Relaxed surfaces of Cu3Ag (Pm-3m)

Miller indices refer to the conventional cell with roughly a = 3.8 Å. A slab's termination, or an adsorbate's site, needn't be the most stable one. Unless it was free, the lattice is the bulk crystal's, which may come from another functional.

A (111) slab (4 Ag and 12 Cu atoms), relaxed in r2SCAN:
16
Lattice="5.2702 0 0 2.6351 4.5641 0 0 0 20.8546" pbc="T T F"
Ag 5.27 3.043 7.094
Cu 1.277 0.737 7.31
Cu 3.994 0.737 7.31
Cu 2.635 3.09 7.31
Ag 2.635 1.521 9.402
Cu 5.27 1.555 9.352
Cu 3.982 3.786 9.352
Cu 6.558 3.786 9.352
Ag 0 0 11.453
Cu 3.982 2.299 11.503
Cu 6.558 2.299 11.503
Cu 5.27 4.53 11.503
Cu 1.359 0.784 13.545
Cu 3.912 0.784 13.545
Cu 2.635 2.995 13.545
Ag 5.27 3.043 13.76

A (111) slab with H added as an adsorbate (12 Ag, 36 Cu and 1 H atoms), relaxed in r2SCAN with the first 24 atoms held:
49
Lattice="7.9053 4.5641 0 0 9.1282 0 0 0 20.8546" pbc="T T F"
Ag 0 3.043 5.844
Ag 5.27 3.043 5.844
Ag 2.635 7.607 5.844
Cu 1.277 0.737 6.06
Cu 2.635 3.09 6.06
Cu 1.359 5.301 6.06
Cu 3.912 5.301 6.06
Cu 6.629 5.301 6.06
Cu 0 7.654 6.06
Cu 5.27 7.654 6.06
Cu 3.994 9.865 6.06
Cu 6.547 9.865 6.06
Cu 0 1.555 8.102
Cu 1.288 3.786 8.102
Cu 3.982 3.786 8.102
Cu 6.558 3.786 8.102
Cu 2.635 6.12 8.102
Cu 1.347 8.351 8.102
Cu 3.923 8.351 8.102
Cu 6.617 8.351 8.102
Cu 5.27 10.684 8.102
Ag 2.635 1.521 8.152
Ag 0 6.085 8.152
Ag 5.27 6.085 8.152
Ag 0.012 0.007 10.222
Cu 1.282 2.303 10.243
Cu 3.988 2.302 10.243
Ag 2.635 4.55 10.222
Cu 2.635 9.087 10.243
Ag 5.257 9.135 10.222
Cu 5.271 4.531 10.254
Cu 1.346 6.861 10.253
Cu 3.923 6.861 10.253
Cu 6.615 6.863 10.253
Cu 7.904 9.095 10.253
Cu 6.559 11.428 10.254
Cu 1.346 0.777 12.34
Cu 2.634 3.007 12.338
Cu 1.268 5.342 12.299
Cu 4 5.341 12.299
Cu 6.549 5.357 12.299
Cu 0.009 7.557 12.299
Cu 5.26 7.556 12.299
Cu 3.921 9.906 12.338
Cu 6.626 9.922 12.299
Ag 5.291 3.054 12.5
Ag 2.635 7.582 12.5
Ag 7.883 7.619 12.5
H 2.632 1.52 13.21

A (111) slab with H added as an adsorbate (12 Ag, 36 Cu and 1 H atoms), relaxed in r2SCAN with the first 24 atoms held:
49
Lattice="7.9053 4.5641 0 0 9.1282 0 0 0 20.8546" pbc="T T F"
Ag 0 3.043 5.844
Ag 5.27 3.043 5.844
Ag 2.635 7.607 5.844
Cu 1.277 0.737 6.06
Cu 2.635 3.09 6.06
Cu 1.359 5.301 6.06
Cu 3.912 5.301 6.06
Cu 6.629 5.301 6.06
Cu 0 7.654 6.06
Cu 5.27 7.654 6.06
Cu 3.994 9.865 6.06
Cu 6.547 9.865 6.06
Cu 0 1.555 8.102
Cu 1.288 3.786 8.102
Cu 3.982 3.786 8.102
Cu 6.558 3.786 8.102
Cu 2.635 6.12 8.102
Cu 1.347 8.351 8.102
Cu 3.923 8.351 8.102
Cu 6.617 8.351 8.102
Cu 5.27 10.684 8.102
Ag 2.635 1.521 8.152
Ag 0 6.085 8.152
Ag 5.27 6.085 8.152
Ag 0 0 10.175
Ag 2.635 4.564 10.2
Ag 5.27 9.128 10.2
Cu 1.292 2.283 10.275
Cu 3.993 2.305 10.251
Cu 0 4.517 10.251
Cu 5.282 4.542 10.275
Cu 6.613 6.848 10.275
Cu 1.331 6.867 10.275
Cu 3.912 6.87 10.251
Cu 2.624 9.106 10.275
Cu 6.574 11.431 10.275
Cu 2.625 2.983 12.289
Cu 4.009 5.346 12.289
Cu 1.271 5.363 12.289
Cu 5.28 7.548 12.289
Cu 3.896 9.91 12.289
Cu 6.634 9.927 12.289
Cu 1.322 0.763 12.366
Cu 6.584 5.327 12.366
Cu 0 7.602 12.366
Ag 5.246 3.029 12.516
Ag 0 3.07 12.516
Ag 2.659 7.593 12.516
H 0 0 13.195

A (111) slab with H added as an adsorbate (12 Ag, 36 Cu and 1 H atoms), relaxed in r2SCAN with the first 24 atoms held:
49
Lattice="7.9053 4.5641 0 0 9.1282 0 0 0 20.8546" pbc="T T F"
Ag 0 3.043 5.844
Ag 5.27 3.043 5.844
Ag 2.635 7.607 5.844
Cu 1.277 0.737 6.06
Cu 2.635 3.09 6.06
Cu 1.359 5.301 6.06
Cu 3.912 5.301 6.06
Cu 6.629 5.301 6.06
Cu 0 7.654 6.06
Cu 5.27 7.654 6.06
Cu 3.994 9.865 6.06
Cu 6.547 9.865 6.06
Cu 0 1.555 8.102
Cu 1.288 3.786 8.102
Cu 3.982 3.786 8.102
Cu 6.558 3.786 8.102
Cu 2.635 6.12 8.102
Cu 1.347 8.351 8.102
Cu 3.923 8.351 8.102
Cu 6.617 8.351 8.102
Cu 5.27 10.684 8.102
Ag 2.635 1.521 8.152
Ag 0 6.085 8.152
Ag 5.27 6.085 8.152
Cu 0 4.514 10.226
Cu 5.267 4.525 10.249
Ag 2.621 4.563 10.225
Ag 0 9.121 10.198
Cu 2.639 9.09 10.249
Ag 5.284 9.127 10.225
Cu 1.282 2.297 10.267
Cu 1.338 6.849 10.27
Cu 3.919 6.859 10.251
Cu 6.623 6.862 10.267
Cu 3.986 11.423 10.251
Cu 6.567 11.413 10.27
Cu 2.646 2.965 12.294
Cu 1.268 5.339 12.347
Cu 3.988 5.338 12.298
Cu 6.544 5.337 12.294
Cu 5.259 7.529 12.294
Cu 0 7.595 12.304
Cu 1.361 9.901 12.294
Cu 3.918 9.902 12.298
Cu 6.637 9.903 12.347
Ag 0 3.012 12.548
Ag 2.637 7.604 12.502
Ag 5.269 12.168 12.502
H 0 4.93 13.364
